Relaxed structures: amorphous SiO2/HfO2 with an oxide layer of 75% Ce and 25% La

Each slab has the added oxide between SiO2 below and HfO2 above. Learned potentials melted, quenched and relaxed it. DFT then relaxed only its middle, for up to 12 steps.

A slab (Ce6Hf24La2O111Si24), relaxed in r2SCAN:
167
Lattice="10.5 0 0 0 10.5 0 0 0 29" pbc="T T F"
O 2.104 0.169 5.129
O 1.002 2.716 5.067
O 2.278 7.878 5.088
O 9.487 4.816 5.184
O 1.642 5.239 5.195
O 3.65 2.209 5.332
O 10.461 9.365 5.391
Si 0.465 4.179 5.609
Si 2.14 1.703 5.681
Si 1.547 9.244 5.67
O 7.857 9.764 5.737
O 6.905 5.936 5.832
O 4.192 6.049 5.774
Si 2.596 6.413 5.793
O 9.032 7.354 5.774
O 5.622 3.816 5.931
Si 8.516 5.862 6.045
O 6.033 1.217 6.104
Si 9.152 8.893 6.203
Si 4.952 2.414 6.279
Si 5.515 5.344 6.447
Si 6.982 0.121 6.806
O 0.287 3.91 7.199
O 2.01 1.713 7.317
O 2.138 6.531 7.348
O 1.738 9.137 7.274
O 8.753 5.523 7.609
O 6.092 9.52 7.636
O 8.085 0.843 7.789
O 4.447 2.524 7.83
O 9.304 9.105 7.838
O 5.449 5.414 8.082
O 3.814 0.083 8.197
Si 2.284 7.912 8.171
Si 9.769 4.477 8.299
Si 3.244 1.565 8.36
O 3.886 8.082 8.419
Si 4.805 9.402 8.607
Si 9.099 10.442 8.734
O 0.028 0.72 8.77
O 0.438 5.527 9
O 1.007 3.142 9.256
O 3.095 4.678 9.436
Si 4.719 4.92 9.448
O 9.102 4.011 9.742
O 1.652 7.919 9.672
O 2.492 1.371 9.835
Si 0.854 1.649 9.787
O 5.669 3.669 9.828
Si 1.501 4.587 9.777
O 5.43 9.521 10.117
O 8.621 9.997 10.181
O 4.832 5.978 10.681
O 10.449 1.632 11.125
O 7.527 2.209 11.14
Si 6.262 3.204 11.246
Si 9.716 4.665 11.214
Si 2.063 7.979 11.249
O 0.879 4.545 11.288
O 9.209 6.147 11.496
O 3.544 8.638 11.501
Si 5.173 8.877 11.574
O 6.342 7.636 11.73
La 9.099 8.402 11.706
Si 9.017 2.031 11.835
O 4.99 2.389 11.858
Si 5.743 6.076 12.022
O 2.2 6.555 11.981
O 6.543 4.633 12.084
O 1.049 8.945 12.068
O 9.27 3.561 12.351
O 8.876 0.84 12.909
O 5.218 9.606 13.003
Si 4.293 2.515 13.305
O 2.993 1.59 13.533
O 5.128 6.353 13.498
O 3.948 4.065 13.626
Ce 2.76 9.879 13.715
Ce 2.652 5.866 13.944
O 8.541 8.604 14.039
O 5.518 2.213 14.344
O 2.652 8.023 14.564
Ce 9.218 0.01 14.792
O 1.318 4.364 14.812
O 1.017 0.275 14.86
La 6.194 8.239 14.883
O 7.049 10.351 15.297
Ce 5.525 4.391 15.512
O 9.442 2.038 15.597
Ce 1.259 2.48 15.579
O 4.261 10.161 15.677
O 3.925 5.841 15.919
Hf 5.758 1.125 16.024
O 7.096 6.103 15.956
O 3.746 2.92 16.23
O 6.851 2.891 16.428
O 0.119 3.417 17.447
Hf 8.668 2.542 17.515
Hf 8.229 6.467 17.538
O 2.116 1.237 17.592
O 4.708 7.963 17.616
O 7.212 8.286 17.553
O 7.311 0.703 17.66
Ce 3.293 9.69 17.658
O 9.847 0.695 17.806
O 9.732 7.965 17.754
O 4.75 1.063 17.87
O 5.103 4.494 17.902
Hf 3.672 6.167 17.901
O 8.236 4.511 18.066
O 2.124 7.463 18.055
Hf 3.491 2.816 18.237
O 2.411 4.654 18.325
Hf 8.548 9.673 18.299
Hf 0.779 0.987 19.258
O 7.321 2.567 19.337
Hf 0.646 4.175 19.253
O 7.183 6.363 19.276
Hf 0.63 7.942 19.267
Hf 5.917 8.034 19.294
O 1.824 9.713 19.271
Hf 6.104 0.942 19.38
Hf 6.46 4.369 19.366
O 1.981 2.607 19.668
O 10.338 6.078 19.662
O 4.649 9.677 19.707
O 9.912 2.599 19.782
O 4.819 2.707 19.815
O 4.614 6.344 19.754
O 9.911 9.611 19.825
O 7.208 9.672 19.762
O 0.631 0.915 21.437
O 5.878 0.911 21.425
O 0.634 4.413 21.443
O 5.881 4.418 21.427
O 0.631 7.908 21.436
O 5.88 7.91 21.431
O 3.351 0.904 21.625
O 8.607 0.914 21.626
O 3.357 4.407 21.634
O 8.608 4.41 21.631
O 3.355 7.904 21.631
O 8.606 7.912 21.625
Hf 4.468 2.656 21.909
Hf 9.725 2.662 21.925
Hf 4.474 6.157 21.919
Hf 9.725 6.161 21.922
Hf 4.469 9.657 21.914
Hf 9.723 9.661 21.916
Hf 1.887 0.903 23.022
Hf 7.134 0.911 23.01
Hf 1.89 4.404 23.027
Hf 7.135 4.41 23.014
Hf 1.887 7.903 23.022
Hf 7.138 7.911 23.013
O 0.595 2.656 23.4
O 3.039 2.651 23.444
O 5.843 2.663 23.376
O 8.283 2.66 23.446
O 0.595 6.163 23.399
O 3.039 6.153 23.449
O 5.844 6.162 23.393
O 8.284 6.163 23.44
O 0.595 9.66 23.388
O 3.038 9.653 23.447
O 5.843 9.667 23.383
O 8.284 9.661 23.439

A slab (Ce6Hf24La2O111Si24), relaxed in r2SCAN:
167
Lattice="10.5 0 0 0 10.5 0 0 0 30" pbc="T T F"
O 3.56 4.599 5.469
O 1.228 3.155 5.672
O 6.222 5.467 5.723
O 5.62 2.829 5.795
O 1.014 5.761 5.822
O 0.452 0.403 6.067
Si 5.069 4.354 6.116
Si 2.032 4.522 6.121
O 8.871 6.285 6.137
O 6.392 0.08 6.18
O 6.923 8.059 6.245
O 0.21 8.219 6.327
Si 7.275 6.494 6.478
Si 0.953 1.858 6.633
Si 10.4 6.647 6.623
Si 6.131 1.59 6.747
Si 10.399 9.663 6.999
Si 7.186 9.444 7.059
O 2.431 1.623 7.242
O 8.786 9.761 7.17
O 7.603 1.926 7.307
O 10.278 2.245 7.687
O 4.848 4.446 7.723
O 2.263 4.556 7.733
O 5.017 1.381 7.901
O 8.531 4.134 8.062
O 7.056 6.276 8.07
Si 8.781 2.547 8.194
O 0.083 6.417 8.233
Si 3.51 1.493 8.435
O 0.661 9.747 8.445
O 6.623 9.384 8.594
Si 3.548 4.322 8.692
Si 7.683 5.137 9.001
O 3.064 0.186 9.244
O 3.448 2.837 9.339
O 2.576 8.072 9.346
Si 1.909 9.57 9.481
O 8.97 8.182 9.624
O 8.812 2.231 9.733
Si 9.894 6.811 9.664
O 3.257 5.496 9.784
O 6.529 4.358 9.864
Si 7.601 9.054 9.959
O 8.771 5.716 10.068
Si 2.373 6.767 10.305
O 0.739 6.709 10.59
O 8.127 10.438 10.595
Si 8.186 1.478 10.978
O 1.387 9.751 10.989
O 6.772 8.417 11.203
O 6.739 2.1 11.317
Si 6.264 3.671 11.33
O 4.73 3.571 11.8
O 2.991 7.024 11.777
O 9.21 1.847 12.16
O 7.222 4.505 12.326
Si 6.575 8.278 12.841
O 4.993 7.971 13.016
Ce 1.585 9.267 13.046
O 1.498 4.317 13.201
Si 3.803 6.893 13.195
O 9.57 5.426 13.26
O 7.456 6.985 13.29
Ce 3.299 3.182 13.39
Si 7.963 5.452 13.401
O 10.179 8.651 13.382
O 2.847 1.014 13.718
Si 9.445 1.798 13.729
O 4.386 5.472 13.729
O 6.902 9.527 13.842
O 0.155 0.753 13.982
Si 0.212 4.65 14.14
O 2.7 7.504 14.18
O 9.916 3.191 14.451
O 8.144 1.386 14.595
O 7.492 4.832 14.842
O 5.063 2.934 14.966
Ce 5.678 0.776 15.215
Ce 9.28 9.424 15.157
O 1.462 9.453 15.278
Hf 1.629 0.932 15.512
O 2.098 2.911 15.51
Hf 5.543 5.12 15.485
O 0.501 5.318 15.555
O 5.796 7.08 15.85
La 1.648 7.269 16.322
O 9.795 8.005 16.282
O 3.605 0.795 16.371
La 8.42 2.998 16.512
O 3.726 5.227 16.474
O 10.408 0.686 16.706
O 6.834 1.241 16.78
Si 5.298 7.916 17.121
O 6.392 4.434 17.242
O 3.729 8.279 17.207
Ce 3.046 3.518 17.315
O 5.987 9.4 17.313
O 5.647 6.961 18.449
O 1.483 9.283 18.444
Ce 3.431 10.325 18.364
O 1.24 3.919 18.498
O 1.78 1.405 18.564
O 8.649 1.55 18.634
O 8.775 4.166 18.606
O 8.716 9.499 18.573
Hf 7.032 0.165 18.747
O 1.372 6.638 18.653
Hf 10.441 0.127 18.769
O 5.185 1.182 18.797
O 8.701 6.64 18.817
Hf 7.061 5.394 18.895
Hf 10.416 5.344 19.196
O 3.621 3.592 19.521
O 6.738 3.804 20.114
Hf 1.663 7.928 20.148
O 3.555 9.038 20.102
O 6.71 9.093 20.091
Hf 1.658 2.67 20.184
Hf 8.646 2.754 20.245
Hf 8.638 8.121 20.179
Hf 5.093 2.478 20.293
Hf 5.081 7.713 20.329
O 10.42 9.119 20.363
O 10.449 1.354 20.53
O 10.397 3.886 20.623
O 7.01 1.304 20.657
O 6.846 6.521 20.706
O 3.414 6.609 20.732
O 3.341 1.407 20.775
O 10.431 6.623 20.765
O 1.65 2.497 22.36
O 5.153 2.5 22.357
O 8.644 2.503 22.361
O 1.666 7.746 22.353
O 5.16 7.749 22.353
O 8.652 7.751 22.359
O 1.655 10.471 22.549
O 5.159 10.474 22.548
O 1.659 5.219 22.552
O 5.159 5.221 22.555
O 8.659 5.224 22.563
O 8.657 10.473 22.551
Hf 3.407 1.088 22.837
Hf 6.907 1.092 22.84
Hf 10.406 1.087 22.842
Hf 3.41 6.337 22.839
Hf 6.907 6.34 22.845
Hf 10.411 6.334 22.842
Hf 1.657 3.75 23.945
Hf 5.155 3.751 23.945
Hf 8.654 3.751 23.949
Hf 1.661 8.999 23.938
Hf 5.16 9.002 23.937
Hf 8.658 9.003 23.943
O 3.406 2.457 24.312
O 6.9 2.458 24.318
O 10.401 2.455 24.315
O 3.414 7.707 24.311
O 6.904 7.71 24.317
O 10.416 7.705 24.309
O 3.405 4.9 24.37
O 6.905 4.902 24.375
O 10.411 4.897 24.375
O 3.408 10.15 24.363
O 10.409 10.146 24.368
O 6.91 10.152 24.365

A slab (Ce6Hf24La2O111Si24), relaxed in r2SCAN:
167
Lattice="10.5 0 0 0 10.5 0 0 0 30" pbc="T T F"
O 8.038 7.598 5.48
O 9.515 9.741 5.502
O 1.297 8.131 5.565
O 1.598 0.231 5.73
O 1.614 5.299 5.682
O 8.597 4.931 5.865
O 2.584 2.646 5.979
O 6.602 9.758 5.959
Si 8.099 9.102 6.109
Si 0.568 9.525 6.063
O 4.185 0.449 6.44
Si 8.619 6.443 6.444
Si 1.216 6.733 6.406
O 0.085 3.268 6.477
Si 1.607 3.85 6.487
Si 2.69 1.112 6.562
O 10.165 6.702 6.845
Si 9.147 3.828 6.941
O 7.977 2.748 7.107
Si 5.559 10.349 7.098
O 2.138 6.81 7.741
O 8.351 9.051 7.721
O 0.426 9.484 7.689
O 6.371 1.012 7.845
O 7.773 6.522 7.816
O 2.039 4.202 8.006
O 2.243 1.185 8.132
O 9.152 0.88 8.307
Si 7.746 1.691 8.302
O 5.19 9.317 8.33
O 9.245 4.48 8.449
Si 9.56 9.828 8.477
Si 2.451 5.575 8.754
Si 8.066 5.465 8.997
O 4.051 5.562 8.999
O 6.657 4.666 9.076
Si 2.592 1.087 9.709
O 7.677 2.313 9.801
Si 5.293 5.007 9.908
Si 4.904 9.572 9.905
O 4.051 0.456 9.968
O 9.425 9.427 10.029
O 1.55 5.825 10.061
O 8.645 6.148 10.327
O 2.557 2.55 10.403
O 1.494 0.236 10.554
O 4.033 8.38 10.596
O 4.77 3.759 10.814
O 6.267 9.697 10.767
O 5.792 6.104 10.984
O 9.992 1.818 11.051
Si 8.468 2.384 11.223
Si 3.395 3.324 11.543
Si 0.502 0.746 11.729
Si 1.579 5.83 11.673
Ce 8.154 9.699 11.74
O 8.557 3.931 11.777
Si 8.921 5.525 11.796
O 2.441 4.519 12.084
O 7.768 1.299 12.184
O 0 5.798 12.193
O 2.456 7.086 12.216
Si 3.755 8.081 12.176
O 10.305 9.998 12.514
Si 6.104 6.192 12.576
O 7.791 6.354 12.701
O 3.662 2.401 12.882
O 5.148 7.507 12.94
O 1.213 1.485 12.994
O 3.514 9.448 12.999
O 5.684 4.957 13.469
Si 2.393 2.109 13.907
O 7.348 9.529 13.889
Ce 5.117 10.281 14.321
O 1.957 3.43 14.681
Ce 0.82 9.669 14.752
O 2.766 0.842 14.896
O 1.924 7.89 14.862
O 9.426 8.18 14.948
O 5.777 1.457 14.98
Si 8.363 9.438 15.174
O 9.45 0.131 15.307
La 5.586 3.911 15.433
O 3.772 5.41 16.274
O 4.329 9.607 16.363
O 7.46 9.03 16.455
O 3.895 2.673 16.583
Hf 2.273 3.986 16.589
O 7.013 5.448 16.616
Ce 2.95 7.44 16.601
La 8.934 6.709 16.662
O 1.543 9.455 16.913
Hf 3.171 0.842 17.004
O 1.115 5.719 16.957
O 1.452 2.129 17.122
O 4.78 7.489 18.357
Ce 6.13 9.298 18.351
O 4.769 0.784 18.476
O 7.558 7.414 18.612
O 10.175 7.492 18.605
Ce 6.159 5.631 18.719
O 10.234 0.453 18.789
O 7.389 0.588 18.758
O 7.508 3.728 18.791
O 4.946 3.809 18.752
O 10.257 3.98 18.784
O 2.282 4.071 18.752
O 2.212 7.479 18.794
O 2.283 0.449 18.862
Hf 0.887 9.261 19.031
Hf 0.822 2.203 19.093
Hf 0.894 5.719 19.104
Hf 6.168 2.221 19.238
Hf 8.773 0.409 20.294
Hf 3.58 3.987 20.322
Hf 8.819 3.972 20.314
Hf 3.613 7.523 20.282
Hf 8.741 7.503 20.303
O 4.705 9.266 20.253
Hf 3.617 0.473 20.368
O 4.638 5.774 20.417
O 9.913 5.774 20.503
O 9.958 9.173 20.511
O 9.861 2.198 20.557
O 4.709 2.192 20.679
O 2.145 2.26 20.706
O 2.146 5.716 20.749
O 7.413 5.707 20.703
O 2.164 9.218 20.729
O 7.438 9.196 20.684
O 7.385 2.174 20.83
O 3.293 0.467 22.415
O 8.543 0.466 22.419
O 3.291 3.967 22.417
O 8.543 3.966 22.421
O 3.293 7.466 22.414
O 8.545 7.465 22.42
O 0.765 0.466 22.608
O 6.015 0.467 22.612
O 0.763 3.967 22.612
O 6.013 3.964 22.611
O 0.764 7.467 22.611
O 6.017 7.465 22.611
Hf 1.879 2.218 22.899
Hf 7.131 2.217 22.904
Hf 1.878 5.718 22.898
Hf 7.13 5.714 22.902
Hf 1.88 9.216 22.896
Hf 7.131 9.216 22.901
Hf 4.543 0.465 24.001
Hf 9.796 0.465 24.003
Hf 4.542 3.964 24.002
Hf 9.793 3.966 24.006
Hf 4.543 7.465 23.999
Hf 9.794 7.466 24.004
O 0.441 2.215 24.425
O 3.248 2.218 24.374
O 5.69 2.215 24.429
O 8.5 2.218 24.379
O 0.44 5.717 24.426
O 3.247 5.721 24.372
O 5.688 5.714 24.424
O 8.498 5.718 24.378
O 0.442 9.216 24.424
O 3.249 9.219 24.371
O 5.69 9.214 24.424
O 8.499 9.219 24.377

A slab (Ce6Hf24La2O111Si24), relaxed in r2SCAN:
167
Lattice="10.5 0 0 0 10.5 0 0 0 29" pbc="T T F"
O 6.117 7.909 5.124
O 3.55 8.438 5.063
O 8.722 7.001 5.295
O 0.806 8.001 5.257
O 2.307 5.9 5.504
O 5.354 0.035 5.722
Si 2.321 7.546 5.685
Si 4.986 8.916 5.749
O 6.654 5.325 5.765
Si 7.18 6.887 5.855
O 6.625 2.439 6.127
Si 10.06 7.42 6.161
Si 6.469 0.862 6.647
O 7.717 10.283 6.591
O 0.992 3.598 6.698
Si 6.401 3.985 6.708
Si 1.484 5.181 6.752
O 0.138 6.085 6.922
O 9.618 8.591 7.213
O 4.889 4.062 7.277
O 7.299 7.582 7.341
O 2.421 7.739 7.3
O 4.834 8.659 7.356
Si 8.091 9.01 7.578
O 7.447 4.266 7.907
Si 1.266 2.675 8.033
O 2.571 5.163 7.978
O 0.709 1.144 8.145
Si 3.432 8.661 8.15
O 2.777 10.134 8.143
O 2.889 2.609 8.224
O 6.251 1.048 8.272
Si 3.678 4.028 8.344
O 7.978 9.768 9.04
Si 1.51 0.1 9.055
O 0.497 3.351 9.233
Si 7.341 0.731 9.436
O 8.263 2.09 9.395
Si 7.794 3.662 9.389
O 0.574 9.35 9.41
O 3.804 8.106 9.635
O 4.064 4.333 9.88
O 8.934 4.594 10.071
O 1.912 0.831 10.434
O 6.51 3.809 10.354
Si 10.436 4.11 10.493
O 5.678 6.334 10.549
O 9.25 7.679 10.47
O 0.944 5.365 10.623
Si 10.489 8.638 10.725
O 6.727 0.653 10.927
Si 5.282 4.73 10.856
Si 4.729 7.659 10.876
O 5.865 8.761 11.333
O 1.268 7.819 11.38
O 4.178 0.29 11.454
Si 2.703 0.816 11.84
Si 5.669 10.334 11.85
O 10.427 3.28 11.869
Si 1.006 6.321 11.893
O 10.086 9.729 11.891
La 7.923 6.876 12.049
O 3.891 7.321 12.192
O 5.038 4.599 12.432
O 2.661 2.272 12.534
O 10.109 6.289 12.745
O 7.864 4.693 12.809
O 1.985 10.277 12.881
O 1.921 5.713 13.114
Si 0.448 9.927 13.264
O 5.873 0.013 13.423
Ce 1.07 3.189 13.657
O 10.365 0.816 13.986
Ce 6.717 3.86 14.074
Ce 3.997 6.329 14.06
O 6.324 6.52 14.155
O 0.286 8.639 14.211
O 8.345 2.404 14.514
Hf 0.371 6.594 14.683
O 8.787 7.01 14.931
Si 9.005 1.028 14.963
O 8.123 10.17 14.973
O 4.593 4.112 15.069
O 0.553 4.644 15.231
O 4.35 8.347 15.178
O 2.16 2.425 15.411
O 2.326 6.9 15.439
Si 7.294 6.686 15.464
Ce 5.807 9.999 15.579
O 3.778 0.412 16.01
Hf 4.146 2.436 16.085
O 7.179 5.214 16.175
O 6.066 1.757 16.402
O 6.869 7.968 16.376
O 1.211 9.627 16.399
O 9.652 1.011 16.476
La 9.444 8.905 16.616
Hf 2.969 8.625 16.664
O 0.184 6.749 16.795
Ce 1.29 1.238 17.092
Ce 1.405 5.165 17.432
O 3.319 2.924 17.795
O 4.776 9.134 17.752
O 0.578 3.198 17.873
O 7.398 10.099 17.905
O 8.397 3.235 17.966
O 2.9 6.985 17.978
O 8.293 6.804 18.105
Hf 7.239 4.943 18.237
Hf 7.108 1.589 18.343
O 2.425 10.137 18.432
O 5.731 6.321 18.634
Hf 6.739 8.248 18.598
O 5.91 3.526 18.741
O 0.045 8.491 19.134
O 0.233 1.152 19.319
O 5.403 1.17 19.348
O 0.263 5.19 19.332
Hf 9.732 3.102 19.48
Hf 4.193 2.982 19.619
Hf 4.051 6.803 19.611
Hf 4.19 10.086 19.56
Hf 9.545 6.805 19.665
Hf 1.018 9.97 19.913
O 8.221 1.716 20.029
O 3.367 4.882 20.007
O 8.299 4.931 20.043
O 5.35 8.451 20.052
O 3.002 1.353 20.202
O 8.068 8.217 20.159
O 2.773 8.513 20.227
O 4.279 3.169 21.767
O 9.528 3.166 21.765
O 4.28 6.658 21.765
O 9.528 6.663 21.764
O 4.282 10.159 21.761
O 9.534 10.161 21.764
O 1.749 3.161 21.956
O 6.999 3.163 21.959
O 1.75 6.66 21.956
O 7.001 6.661 21.961
O 1.754 10.162 21.963
O 7.005 10.16 21.953
Hf 2.866 1.413 22.245
Hf 8.117 1.413 22.241
Hf 2.869 4.912 22.247
Hf 8.118 4.912 22.247
Hf 2.869 8.41 22.243
Hf 8.121 8.411 22.247
Hf 0.28 3.162 23.35
Hf 5.534 10.159 23.345
Hf 5.531 3.161 23.352
Hf 0.282 6.661 23.35
Hf 5.531 6.66 23.353
Hf 0.281 10.16 23.352
O 4.234 1.414 23.716
O 9.482 1.415 23.718
O 4.236 4.919 23.726
O 9.486 4.919 23.723
O 4.238 8.412 23.715
O 9.488 8.413 23.722
O 1.425 1.413 23.774
O 6.676 1.409 23.766
O 1.429 4.909 23.773
O 6.68 4.908 23.777
O 1.431 8.409 23.773
O 6.681 8.413 23.773

A slab (Ce6Hf24La2O111Si24), relaxed in r2SCAN:
167
Lattice="10.5 0 0 0 10.5 0 0 0 30" pbc="T T F"
O 10.174 3.996 5.494
O 0.719 6.55 5.562
O 10.313 9.225 5.655
O 7.575 3.194 5.796
O 9.475 1.37 5.886
O 2.319 4.42 5.873
O 6.128 1.006 5.972
O 4.923 3.544 6.147
Si 0.816 5 6.127
Si 9.132 2.937 6.203
Si 0.765 8.012 6.266
O 2.261 8.677 6.326
O 4.152 6.164 6.415
Si 10.264 0.127 6.539
Si 6.217 2.586 6.473
O 5.412 8.695 6.549
Si 3.755 4.588 6.646
O 3.888 0.28 6.726
O 1.303 0.606 6.755
Si 5.433 10.312 6.867
Si 2.505 10.096 7.128
Si 4.936 7.294 7.291
O 0.504 5.069 7.724
O 6.242 6.45 7.739
O 9.269 3.171 7.807
O 0.287 7.834 7.81
O 9.679 10.195 8.002
O 6.409 2.52 8.098
O 3.454 4.271 8.209
O 8.171 8.088 8.16
O 6.099 10.469 8.349
Si 9.75 4.507 8.592
O 4.032 7.667 8.595
Si 9.619 8.668 8.56
O 8.523 5.543 8.718
Si 7.463 6.754 8.731
O 2.544 9.824 8.72
Si 6.594 1.3 9.16
Si 3.359 8.733 9.624
O 8.069 1.017 9.785
Si 3.152 4.248 9.836
O 2.223 2.882 9.937
O 10.241 3.974 10.028
O 9.64 9.174 10.12
O 0.176 1.264 10.202
O 6.88 6.91 10.215
O 5.558 1.444 10.37
Si 9.365 0.298 10.458
Si 0.726 2.772 10.504
O 2.304 5.41 10.59
O 4.55 9.263 10.572
O 4.558 4.071 10.681
O 2.306 8.132 10.695
Si 7.329 6.483 11.724
Si 5.62 1.094 11.941
O 6.715 4.989 11.982
O 8.863 6.867 11.971
O 9.273 0.237 12.08
O 0.763 2.889 12.117
Si 5.379 4.073 12.088
Ce 1.36 6.85 12.09
O 6.449 10.303 12.394
O 4.11 0.639 12.562
O 5.869 2.587 12.567
Ce 4.66 8.646 12.614
O 6.526 7.491 12.733
O 0.444 8.619 12.769
Ce 0.759 0.395 13.189
O 4.397 4.628 13.278
O 2.978 7.537 13.443
Ce 8.536 8.812 13.397
Si 0.431 3.648 13.549
O 9.761 4.733 13.549
O 1.792 4.581 13.855
O 3.036 2.446 13.977
Si 3.767 1.047 14.127
Si 3.279 4.019 14.291
O 0.104 2.29 14.364
O 10.153 10.161 14.631
O 2.656 10.466 14.565
O 8.857 7.422 14.819
O 5.085 9.069 14.84
O 5.098 1.148 15.022
O 7.511 10.319 14.984
Hf 8.976 5.436 15.309
Si 5.97 10.31 15.44
O 3.683 4.161 15.825
O 8.247 3.572 15.863
La 9.198 1.303 16.096
La 2.776 8.533 16.07
O 0.144 5.265 16.239
O 7.167 5.89 16.369
O 0.85 2.102 16.939
O 5.965 10.215 17.046
O 4.383 7.496 17.063
Ce 6.364 7.594 17.451
Hf 7.207 4.031 17.595
O 0.52 9.787 17.672
O 5.742 2.584 17.795
Hf 3.999 3.751 17.763
Ce 0.264 3.946 17.979
O 8.522 2.464 18.137
O 3.316 9.924 18.103
O 5.4 5.238 18.15
O 8.823 5.202 18.191
O 2.402 4.859 18.295
Hf 1.618 0.882 18.43
O 3.362 1.976 18.419
O 8.444 8.803 18.525
Hf 5.16 0.669 18.715
O 5.569 9.013 19.253
O 0.242 1.965 19.411
Hf 0.028 8.919 19.445
O 1.738 7.635 19.462
O 6.956 0.683 19.751
O 7.063 4.184 19.837
O 0.415 5.306 19.803
O 6.992 6.937 19.886
Hf 8.743 1.878 20.028
Hf 3.336 9.005 19.97
Hf 8.798 5.564 20.117
Hf 2.303 5.741 20.091
Hf 7.439 9.152 20.149
O 1.525 10.112 20.075
Hf 5.608 5.447 20.162
O 3.984 4.263 20.335
O 9.302 10.408 20.523
O 4.226 0.224 20.56
O 4.061 7.058 20.558
O 9.484 7.45 20.607
O 9.323 3.687 20.701
O 2.801 1.996 22.232
O 8.052 1.998 22.237
O 2.793 5.481 22.235
O 8.043 5.482 22.237
O 2.8 8.985 22.234
O 8.052 8.985 22.235
O 0.076 1.987 22.427
O 5.327 1.991 22.43
O 0.069 5.484 22.431
O 5.319 5.49 22.436
O 0.076 8.982 22.424
O 5.322 8.986 22.431
Hf 4.211 0.24 22.719
Hf 9.462 0.234 22.717
Hf 4.205 3.738 22.722
Hf 9.452 3.734 22.723
Hf 4.206 7.237 22.722
Hf 9.457 7.233 22.72
Hf 1.543 1.986 23.815
Hf 6.794 1.99 23.819
Hf 1.538 5.482 23.819
Hf 6.789 5.487 23.823
Hf 1.542 8.982 23.815
Hf 6.792 8.987 23.817
O 0.395 0.232 24.242
O 2.834 0.238 24.183
O 5.645 0.238 24.245
O 8.085 0.239 24.184
O 0.388 3.734 24.249
O 2.829 3.736 24.193
O 8.079 3.738 24.198
O 0.391 7.235 24.247
O 2.83 7.235 24.19
O 8.082 7.235 24.188
O 5.638 3.738 24.251
O 5.641 7.242 24.252
